Relaxed point defects in Be2CuAlS4 (Pmn21)

Each is one defect in a periodic cell, named by the atoms that it adds and removes. Nearby atoms may have rearranged, and its site needn't be the most stable one. Unless it was free, the lattice is the bulk crystal's, which may come from another functional.

Ni in place of one Cu atom (Al8Be16Cu7NiS32, charge +1, atomic moments summing to 1.8 μB), loosely relaxed in r2SCAN:
64
Lattice="7.1245 6.2175 -5.9097 7.1245 -6.2175 -5.9097 -7.1245 6.2175 -5.9097" pbc="T T T"
S 5.342 7.192 -15.646
S 7.127 4.277 -15.49
Be 5.356 5.208 -14.789
S 1.787 5.267 -12.661
S 5.35 5.275 -12.67
S 3.568 1.951 -12.538
S 7.126 2.011 -12.48
S 10.685 1.951 -12.538
S 3.557 8.164 -12.526
Be 1.785 0.999 -11.893
Be 5.341 1.002 -11.852
Be 8.913 1.002 -11.852
Be 12.468 0.998 -11.892
Cu 3.569 4.114 -11.794
Al 7.127 4.173 -11.839
Be 1.775 7.207 -11.842
Be 5.303 7.196 -11.819
S 5.336 0.941 -9.717
S 8.916 0.941 -9.717
S 1.786 0.975 -9.737
S -1.762 7.149 -9.715
S 1.766 7.149 -9.715
S 5.334 7.173 -9.706
S 7.127 -1.935 -9.559
S 0.002 4.203 -9.582
S 7.127 4.278 -9.577
S 3.552 -2.001 -9.526
S 10.701 -2.002 -9.526
S 3.567 4.216 -9.53
Be 1.772 -1.009 -8.879
Be 5.342 -0.998 -8.876
Be 8.912 -0.998 -8.876
Al 3.601 2.069 -8.873
Cu 7.126 2.091 -8.854
Al 10.652 2.068 -8.873
Be -1.791 5.214 -8.876
Be 1.795 5.214 -8.876
Be 5.352 5.229 -8.885
Al 3.541 8.259 -8.893
Ni 0.002 2.025 -8.783
Cu 0.002 8.329 -8.837
S 5.342 -0.95 -6.751
S 1.779 -0.942 -6.76
S -5.339 5.268 -6.76
S -1.787 5.273 -6.758
S 1.791 5.273 -6.757
S 5.344 5.268 -6.76
S 7.127 -4.216 -6.592
S 3.571 1.947 -6.617
S 7.127 2.01 -6.577
S 0.002 2.038 -6.49
Al 7.127 -2.053 -5.976
Cu 3.56 -2.104 -5.884
Be 1.826 0.979 -5.91
Be 5.353 0.989 -5.932
Cu -3.563 4.113 -5.877
Cu 3.568 4.113 -5.876
Al 0.002 4.243 -5.9
Al 7.127 4.175 -5.942
S 1.794 0.956 -3.797
S 3.562 -2.002 -3.621
Be 1.777 -0.988 -2.975
Al 3.588 2.041 -2.984
Cu 0.002 2.108 -2.947

Ni in place of one Cu atom (Al8Be16Cu7NiS32, charge +3, atomic moments summing to 1.8 μB), loosely relaxed in r2SCAN:
64
Lattice="7.1245 6.2175 -5.9097 7.1245 -6.2175 -5.9097 -7.1245 6.2175 -5.9097" pbc="T T T"
S 5.351 7.199 -15.637
S 7.127 4.273 -15.488
Be 5.355 5.219 -14.792
S 1.785 5.268 -12.659
S 5.35 5.277 -12.67
S 3.569 1.952 -12.529
S 7.128 2.011 -12.476
S 10.686 1.951 -12.524
S 3.555 8.166 -12.522
Be 1.788 0.995 -11.883
Be 12.47 0.996 -11.874
Be 5.342 1 -11.839
Be 8.912 0.999 -11.838
Cu 3.57 4.135 -11.818
Al 7.126 4.169 -11.825
Be 1.77 7.211 -11.849
Be 5.305 7.2 -11.825
S 5.345 0.942 -9.715
S 8.912 0.944 -9.713
S 1.787 0.976 -9.741
S -1.768 7.144 -9.718
S 1.771 7.144 -9.715
S 5.331 7.162 -9.705
S 7.127 -1.937 -9.555
S 0.002 4.198 -9.58
S 7.126 4.272 -9.57
S 3.553 -1.994 -9.53
S 10.702 -1.991 -9.53
S 3.567 4.215 -9.531
Be 1.774 -1.002 -8.885
Be 5.339 -0.99 -8.878
Be 8.915 -0.988 -8.878
Al 3.602 2.065 -8.876
Cu 7.128 2.087 -8.861
Al 10.655 2.066 -8.871
Be -1.79 5.201 -8.877
Be 1.792 5.2 -8.876
Be 5.351 5.215 -8.88
Al -3.541 8.287 -8.873
Cu 0.001 8.296 -8.859
Al 3.545 8.286 -8.868
Ni 0.016 2.023 -8.779
S 1.776 -0.94 -6.763
S -5.34 5.268 -6.758
S -1.786 5.278 -6.757
S 1.789 5.275 -6.757
S 5.345 5.27 -6.755
S 5.343 -0.949 -6.75
S 7.127 -4.219 -6.588
S 3.568 1.949 -6.618
S 7.125 2.004 -6.578
S -0.006 2.034 -6.484
Al 7.127 -2.06 -5.961
Cu 3.558 -2.081 -5.909
Be 1.817 0.984 -5.92
Be 5.355 0.993 -5.941
Cu -3.56 4.131 -5.907
Cu 3.565 4.131 -5.907
Al 0 4.229 -5.895
Al 7.126 4.16 -5.939
S 1.795 0.946 -3.799
S 3.561 -2.001 -3.622
Be 1.776 -1.002 -2.973
Cu 0.001 2.08 -2.968

Ni in place of one Cu atom (Al8Be16Cu7NiS32, atomic moments summing to 0.9 μB), relaxed in r2SCAN:
64
Lattice="7.1245 6.2175 -5.9097 7.1245 -6.2175 -5.9097 -7.1245 6.2175 -5.9097" pbc="T T T"
S 5.384 7.18 -15.621
S 7.129 4.273 -15.494
Be 5.359 5.229 -14.8
S 1.786 5.275 -12.673
S 5.349 5.269 -12.673
S 3.563 1.945 -12.536
S 10.694 1.945 -12.535
S 7.129 2.011 -12.482
S 3.571 8.164 -12.538
Be 1.779 1 -11.851
Be 12.48 1.001 -11.85
Be 1.788 7.217 -11.851
Be 5.342 0.998 -11.848
Be 8.916 0.997 -11.848
Cu 3.565 4.114 -11.795
Al 7.129 4.178 -11.847
Be 5.345 7.21 -11.844
S 1.751 0.962 -9.713
S 5.332 0.953 -9.719
S 8.924 0.953 -9.719
S -1.778 7.176 -9.723
S 1.786 7.177 -9.723
S 5.344 7.171 -9.717
S 7.129 -1.928 -9.579
S 0.004 4.288 -9.589
S 7.129 4.28 -9.581
S 3.565 -2.001 -9.53
S 10.693 -2 -9.53
S 3.561 4.215 -9.529
Be 1.774 -0.989 -8.89
Be 5.348 -0.989 -8.889
Be 8.91 -0.987 -8.889
Al 3.556 2.047 -8.896
Al 10.702 2.046 -8.895
Cu 7.128 2.102 -8.852
Be -1.771 5.236 -8.89
Be 1.777 5.237 -8.892
Be 5.349 5.228 -8.891
Al 3.567 8.267 -8.893
Ni 0.006 2.13 -8.817
Cu 0.004 8.326 -8.838
S 1.784 -0.948 -6.763
S 5.348 -0.943 -6.763
S -5.34 5.273 -6.763
S -1.775 5.275 -6.764
S 1.783 5.274 -6.764
S 5.349 5.274 -6.762
S 7.129 -4.204 -6.588
S 3.561 1.947 -6.63
S 0.003 2.013 -6.56
S 7.128 2.013 -6.581
Cu 3.568 -2.103 -5.885
Al 7.129 -2.038 -5.944
Be 1.788 0.992 -5.935
Be 5.344 0.999 -5.941
Cu -3.556 4.116 -5.886
Cu 3.564 4.116 -5.887
Al 0.004 4.181 -5.933
Al 7.129 4.178 -5.942
S 1.788 0.954 -3.808
S 3.572 -2.002 -3.619
Be 1.783 -0.989 -2.981
Al 3.566 2.05 -2.984
Cu 0.003 2.117 -2.941

Ni in place of one Cu atom (Al20Be40Cu19NiS80, charge -1), relaxed in r2SCAN:
160
Lattice="-14.249 0 0 -7.1245 -6.2175 11.8194 -7.1245 12.4349 5.9097" pbc="T T T"
S -15.95 0.981 2.129
S -12.551 0.985 2.133
S -8.935 0.97 2.125
S -5.313 0.972 2.127
S -7.124 4.273 2.249
S -14.249 4.214 2.279
S -10.692 4.21 2.303
S -3.556 4.211 2.302
Be -8.91 -0.975 2.931
Be -5.336 -0.974 2.931
Be -16.01 -0.948 2.926
Be -12.488 -0.947 2.926
Al -10.768 2.04 2.936
Al -3.478 2.042 2.937
Be -15.995 5.193 2.933
Be -12.502 5.193 2.933
Be -8.912 5.215 2.934
Be -5.336 5.215 2.934
Cu -7.125 2.1 2.987
Ni -14.261 2.158 3.058
S -16.035 -0.95 5.064
S -12.466 -0.95 5.064
S -8.909 -0.947 5.065
S -5.343 -0.947 5.064
S -16.021 5.267 5.066
S -12.476 5.266 5.066
S -8.907 5.266 5.067
S -5.342 5.267 5.067
S -17.803 1.943 5.205
S -10.697 1.942 5.204
S -14.251 1.979 5.214
S -17.81 8.16 5.199
S -10.69 8.16 5.199
S -7.126 2.011 5.255
S -14.25 8.23 5.259
S -7.126 8.228 5.257
Al -14.249 4.121 5.848
Cu -17.81 -2.102 5.947
Cu -10.692 -2.103 5.947
Al -14.25 -2.026 5.882
Al -7.125 -2.033 5.888
Be -16.003 1.006 5.881
Be -12.498 1.006 5.882
Be -8.92 1 5.886
Be -5.331 1.001 5.887
Cu -17.801 4.113 5.939
Cu -10.696 4.111 5.941
Al -7.124 4.177 5.886
Be -19.589 7.21 5.891
Be -16.031 7.199 5.89
Be -12.469 7.199 5.89
Be -8.911 7.209 5.89
Cu -17.813 10.33 5.946
Cu -10.683 10.33 5.945
Al -14.249 10.398 5.895
Al -7.125 10.399 5.895
S -16.029 0.947 8.024
S -12.473 0.949 8.026
S -19.593 0.951 8.022
S -8.909 0.95 8.02
S -19.591 7.169 8.024
S -16.032 7.17 8.022
S -12.469 7.17 8.024
S -8.911 7.168 8.022
S -14.248 4.277 8.14
S -17.813 -2.012 8.213
S -10.685 -2.011 8.213
S -14.249 -1.946 8.156
S -7.124 -1.945 8.154
S -17.809 4.207 8.209
S -10.688 4.206 8.21
S -7.124 4.276 8.156
S -17.817 10.438 8.209
S -10.68 10.437 8.208
S -21.373 10.487 8.154
S -14.248 10.505 8.158
Be -16.026 -0.991 8.848
Be -12.472 -0.991 8.848
Al -17.807 2.037 8.842
Al -10.693 2.036 8.843
Be -19.591 5.224 8.845
Be -16.019 5.221 8.838
Be -12.479 5.221 8.839
Be -8.906 5.224 8.845
Al -17.811 8.272 8.84
Al -10.69 8.271 8.84
Al -17.816 -4.177 8.857
Al -10.684 -4.177 8.857
Cu -14.25 -4.112 8.913
Cu -7.127 -4.112 8.906
Be -19.597 -0.992 8.853
Be -8.9 -0.992 8.853
Cu -14.253 2.115 8.897
Cu -7.129 2.107 8.901
Cu -21.377 8.325 8.902
Cu -14.252 8.333 8.899
S -19.6 -0.952 10.977
S -16.03 -0.952 10.979
S -12.469 -0.952 10.979
S -8.898 -0.951 10.977
S -23.155 5.268 10.979
S -19.593 5.268 10.978
S -16.03 5.267 10.974
S -12.469 5.267 10.975
S -17.818 -4.275 11.121
S -10.682 -4.274 11.12
S -17.813 1.945 11.111
S -10.687 1.945 11.112
S -17.813 8.162 11.109
S -10.688 8.162 11.109
S -14.249 -4.21 11.176
S -7.125 -4.2 11.159
S -21.375 2.011 11.165
S -14.25 2.009 11.166
S -21.375 8.23 11.169
S -14.25 8.231 11.165
Be -19.605 -5.22 11.839
Be -16.041 -5.22 11.82
Be -12.457 -5.219 11.822
Be -8.895 -5.222 11.838
Al -21.373 -2.046 11.85
Al -14.249 -2.042 11.805
Be -19.591 0.985 11.803
Be -16.035 0.991 11.803
Be -12.464 0.992 11.803
Be -8.909 0.986 11.804
Al -21.374 4.176 11.802
Al -14.25 4.176 11.797
Be -23.158 7.214 11.803
Be -19.591 7.214 11.804
Be -16.035 7.211 11.8
Be -12.465 7.211 11.8
Cu -17.815 -2.103 11.862
Cu -10.681 -2.103 11.861
Cu -17.811 4.111 11.862
Cu -10.688 4.112 11.863
S -23.149 0.943 13.93
S -19.6 0.943 13.931
S -16.033 0.949 13.933
S -12.467 0.95 13.934
S -23.158 7.17 13.935
S -19.591 7.169 13.936
S -16.033 7.166 13.929
S -12.468 7.167 13.93
S -24.936 4.206 14.126
S -17.812 4.205 14.125
S -21.373 4.276 14.069
S -14.249 4.272 14.065
Al -24.927 2.032 14.751
Al -17.822 2.032 14.751
Cu -21.374 2.105 14.814
Cu -14.25 2.104 14.814
Be -23.153 5.227 14.761
Be -19.594 5.226 14.762
Be -16.025 5.225 14.762
Be -12.472 5.225 14.763
S -26.72 5.271 16.889
S -23.154 5.272 16.891
S -19.593 5.272 16.891
S -16.028 5.271 16.888
